Relaxed crystal structures

AgCd2InS4 (Cm), relaxed in HSE06:
{"group": "Cm", "cell": {"a": 15.175, "b": 4.135, "c": 7.23, "beta": 117.26}, "sites": [["Ag", "2a", 0, 0, 0], ["Cd", "2a", 0.2432, 0, 0.5741], ["Cd", "2a", 0.7495, 0, 0.0964], ["In", "2a", 0.4934, 0, 0.5218], ["S", "2a", 0.1882, 0, 0.1919], ["S", "2a", 0.4298, 0, 0.774], ["S", "2a", 0.6795, 0, 0.6935], ["S", "2a", 0.9429, 0, 0.2946]]}

AgCd2InS4 (Pmn21), relaxed in HSE06:
{"group": "Pmn2_1", "cell": {"a": 8.343, "b": 7.141, "c": 6.763}, "sites": [["Cd", "4b", 0.2514, 0.3313, 0], ["Ag", "2a", 0, 0.8381, 0.0006], ["In", "2a", 0, 0.1721, 0.4993], ["S", "4b", 0.2439, 0.3308, 0.3778], ["S", "2a", 0, 0.8443, 0.3824], ["S", "2a", 0, 0.1766, 0.8652]]}

In2GeTe (I-42d), relaxed in HSE06:
{"group": "I-42d", "cell": {"a": 6.394, "c": 12.819}, "sites": [["In", "8d", 0.2067, 0.25, 0.125], ["Ge", "4a", 0, 0, 0], ["Te", "4b", 0, 0, 0.5]]}

ZnInAsTe (R3m), relaxed in HSE06:
{"group": "R3m", "cell": {"a": 4.33, "c": 21.274}, "sites": [["Zn", "3a", 0, 0, 0], ["In", "3a", 0, 0, 0.4875], ["As", "3a", 0, 0, 0.1153], ["Te", "3a", 0, 0, 0.622]]}
